Relaxed structures from a DFT study of Cl on O's site in amorphous Ga-Zn oxide (Ga:Zn = 5:1)

They can include metastable forms and reference structures, such as a clean host or a free molecule. Learned potentials proposed many of the starting structures, and made any amorphous part.

A periodic cell (ClGa60O101Zn12, charge -1), relaxed in HSE06:
174
Lattice="12.803 0 0 0 12.803 0 0 0 12.803" pbc="T T T"
O 0.343 2.046 0.005
O 2.437 8.145 0.122
O 7.632 9.284 0.11
Zn 11.845 10.563 0.109
Ga 9.53 3.12 0.215
Ga 2.446 9.928 0.279
O 10.061 1.413 0.386
Ga 3.952 7.197 0.39
O 5.343 0.233 0.605
O 7.561 6.298 0.595
Ga 2.056 2.146 0.733
O 11.003 4.226 0.724
O 9.002 11.73 0.728
O 12.607 7.24 0.856
O 10.47 9.275 0.883
O 5.508 4.199 1.03
Ga 7.145 12.485 1.01
Ga 5.841 2.128 1.162
Ga 6.995 7.918 1.171
O 2.295 0.341 1.341
O 11.923 12.197 1.307
O 1.094 10.493 1.432
O 3.871 10.528 1.426
O 8.318 3.584 1.538
Zn 1.159 5.926 1.507
O 5.207 8.004 1.648
Ga 3.99 12.375 1.627
Ga 7.066 4.952 1.711
O 3.106 6.109 1.827
Ga 8.684 10.104 1.782
Ga 10.195 12.533 1.943
O 7.309 1.288 2.045
Ga 11.441 8.097 1.981
O 1.936 3.311 2.152
Zn 3.81 4.141 2.217
Ga 0.773 12.352 2.19
O 4.394 2.219 2.263
O 6.97 11.151 2.29
Ga 10.956 5.016 2.409
O 8.075 8.528 2.579
O 10.303 6.762 2.691
Ga 4.47 9.281 2.789
Ga 8.697 2.366 2.944
O 12.711 5.288 2.861
O 0.151 1.171 3.05
O 9.779 10.994 3.013
Ga 1.257 9.601 3.09
O 10.024 1.067 3.158
O 7.305 5.667 3.321
O 2.792 8.629 3.326
O 12.546 8.646 3.371
O 4.613 12.567 3.353
O 10.138 3.818 3.471
Ga 3.431 6.648 3.617
Ga 1.301 2.499 3.671
Ga 9.049 7.578 3.843
O 1.263 11.381 3.77
Ga 4.404 1.482 3.939
O 4.298 4.963 3.921
Ga 6.215 11.602 3.916
O 4.931 7.609 4.255
O 5.183 10.101 4.301
Ga 11.493 0.972 4.367
Ga 0.34 5.279 4.619
Ga 6.366 6.473 4.604
O 2.842 2.185 4.651
O 8.23 2.674 4.736
O 1.958 6.187 4.694
O 10.191 8.754 4.776
Ga 9.886 10.632 4.881
O 5.455 2.525 5.03
O 0.548 3.515 5.019
O 11.116 12.072 5.027
O 6.541 0.054 5.199
O 7.865 7.392 5.225
Ga 9.809 3.563 5.258
Zn 11.973 8.098 5.28
O 8.008 10.694 5.278
Ga 1.417 12.266 5.359
O 0.234 0.837 5.548
Ga 4.705 4.17 5.511
O 10.986 2.224 5.684
O 12.027 6.152 5.74
Ga 7.015 1.798 5.812
Ga 4.585 9.019 5.768
O 3.042 0.037 5.875
O 5.813 5.534 6.115
O 0.955 8.459 6.173
Ga 2.098 7.009 6.318
Zn 7.845 8.995 6.257
Ga 12.69 2.483 6.516
O 9.69 4.892 6.455
Ga 2.975 1.938 6.572
O 3.81 7.513 6.586
O 3.377 10.217 6.61
Ga 7.391 11.854 6.653
O 0.692 11.255 6.753
Ga 11.687 11.897 6.79
O 3.618 3.726 6.92
O 10.438 10.553 6.875
O 8.156 0.694 7.031
O 5.997 8.675 7.022
Ga 1.694 9.79 7.194
Ga 3.971 12.039 7.233
O 6.764 2.917 7.413
Ga 11.318 5.408 7.383
O 5.679 11.421 7.406
Ga 5.473 6.814 7.498
O 4.315 1.178 7.645
O 1.402 1.843 7.564
Zn 8.139 4.685 7.677
O 12.263 3.813 7.76
O 1.746 6.086 7.835
O 7.938 10.51 7.978
O 12.01 0.209 8.236
O 7.199 6.271 8.196
O 11.976 7.061 8.322
Ga 8.091 1.722 8.542
Ga 5.376 2.34 8.547
Zn 3.175 4.82 8.485
O 9.478 8.336 8.544
Ga 6.2 10.049 8.594
O 9.055 3.228 8.687
Ga 9.694 10.223 8.687
O 2.806 11.908 8.74
Ga 1.125 0.271 8.78
O 4.433 6.305 8.949
Ga 0.867 7.244 8.914
O 1.461 9.058 8.915
O 10.233 5.474 9.056
Ga 7.938 7.553 9.231
Zn 0.433 3.167 9.36
O 6.59 1.285 9.511
Ga 10.594 7.199 9.601
O 6.466 8.514 9.646
Ga 11.411 11.69 9.662
O 4.469 3.23 9.886
O 2.027 4.139 9.932
O 0.452 11.682 9.913
Ga 10.123 3.899 10.001
Cl 9.569 0.798 10.067
O 1.443 1.512 10.123
O 5.426 10.781 10.169
Ga 3.864 11.708 10.287
Ga 1.305 10.186 10.38
Ga 3.065 2.183 10.58
Ga 5.111 6.551 10.606
O 11.77 3.457 10.71
O 1.105 6.851 10.703
O 8.918 10.249 10.694
O 4.218 0.6 10.821
O 8.776 7.108 10.795
O 6.214 5.144 11.001
O 11.22 7.899 11.138
Ga 6.038 0.835 11.225
Ga 2.04 5.327 11.288
Zn 6.324 9.448 11.416
O 2.772 10.706 11.397
O 9.05 3.972 11.494
Zn 7.978 5.577 11.632
Ga 9.075 11.823 11.604
O 11.061 11.915 11.581
Ga 5.059 3.944 11.839
O 3.775 5.646 11.843
O 0.392 9.589 11.842
O 5.166 7.853 11.869
Zn 9.45 8.718 11.859
O 7.33 12.522 11.915
Ga 0.062 7.774 11.953
O 6.148 2.426 12.154
O 3.272 2.84 12.315
Ga 12.403 3.694 12.436
Zn 11.755 0.742 12.525
O 0.957 4.874 12.659
